Relaxed surfaces of CsAl3Sb2Te2 (P42/mmc)

Miller indices refer to the conventional cell with roughly a = 4.3 Å, c = 27.7 Å. A slab's termination, or an adsorbate's site, needn't be the most stable one. Unless it was free, the lattice is the bulk crystal's, which may come from another functional.

A (001) slab (12 Al, 4 Cs, 8 Sb and 8 Te atoms), relaxed in r2SCAN+rVV10:
32
Lattice="6.0359 0 0 0 6.0359 0 0 0 43.9806" pbc="T T F"
Cs 4.527 4.527 8.193
Te 4.527 1.509 10.2
Te 1.509 4.527 10.2
Al 2.993 0.025 11.767
Al 0.025 2.993 11.767
Sb 4.527 4.527 13.298
Sb 1.509 1.509 13.358
Al 3.031 3.031 14.896
Al 6.023 6.023 14.896
Sb 4.527 1.509 16.463
Sb 1.509 4.527 16.463
Al 3.016 0.002 18.023
Al 0.002 3.016 18.023
Te 1.509 1.509 19.598
Te 4.527 4.527 19.592
Cs 4.527 1.509 21.99
Cs 1.509 4.527 21.99
Te 1.509 1.509 24.388
Te 4.527 4.527 24.383
Al 6.034 3.02 25.958
Al 3.02 6.034 25.958
Sb 4.527 1.509 27.517
Sb 1.509 4.527 27.517
Al 0.013 0.013 29.085
Al 3.005 3.005 29.085
Sb 4.527 4.527 30.623
Sb 1.509 1.509 30.682
Al 6.011 3.043 32.213
Al 3.043 6.011 32.213
Te 4.527 1.509 33.781
Te 1.509 4.527 33.781
Cs 1.509 1.509 35.787

A (001) slab (24 Al, 8 Cs, 16 Sb and 16 Te atoms), relaxed in r2SCAN+rVV10 with the first 34 atoms held:
64
Lattice="6.0359 0 0 0 6.0359 0 0 0 71.5812" pbc="T T F"
Cs 4.527 1.509 21.99
Cs 1.509 4.527 21.99
Te 1.509 1.509 24.298
Te 4.527 4.527 24.298
Al 3.018 0 25.839
Al 0 3.018 25.839
Sb 4.527 1.509 27.36
Sb 1.509 4.527 27.36
Al 0 0 28.89
Al 3.018 3.018 28.89
Sb 1.509 1.509 30.421
Sb 4.527 4.527 30.421
Al 3.018 0 31.942
Al 0 3.018 31.942
Te 4.527 1.509 33.483
Te 1.509 4.527 33.483
Cs 1.509 1.509 35.791
Cs 4.527 4.527 35.791
Te 4.527 1.509 38.098
Te 1.509 4.527 38.098
Al 3.018 0 39.639
Al 0 3.018 39.639
Sb 1.509 1.509 41.161
Sb 4.527 4.527 41.161
Al 0 0 42.691
Al 3.018 3.018 42.691
Sb 4.527 1.509 44.221
Sb 1.509 4.527 44.221
Al 3.018 0 45.743
Al 0 3.018 45.743
Te 1.509 1.509 47.284
Te 4.527 4.527 47.284
Cs 4.527 1.509 49.591
Cs 1.509 4.527 49.591
Cs 4.527 4.527 8.193
Te 4.527 1.509 10.2
Te 1.509 4.527 10.2
Al 2.993 0.025 11.767
Al 0.025 2.993 11.767
Sb 4.527 4.527 13.298
Sb 1.509 1.509 13.358
Al 3.031 3.031 14.896
Al 6.023 6.023 14.896
Sb 4.527 1.509 16.463
Sb 1.509 4.527 16.463
Al 3.016 0.002 18.023
Al 0.002 3.016 18.023
Te 1.509 1.509 19.598
Te 4.527 4.527 19.592
Te 1.509 1.509 51.989
Te 4.527 4.527 51.983
Al 6.034 3.02 53.559
Al 3.02 6.034 53.559
Sb 4.527 1.509 55.118
Sb 1.509 4.527 55.118
Al 0.013 0.013 56.686
Al 3.005 3.005 56.686
Sb 4.527 4.527 58.223
Sb 1.509 1.509 58.283
Al 6.011 3.043 59.814
Al 3.043 6.011 59.814
Te 4.527 1.509 61.381
Te 1.509 4.527 61.381
Cs 1.509 1.509 63.388
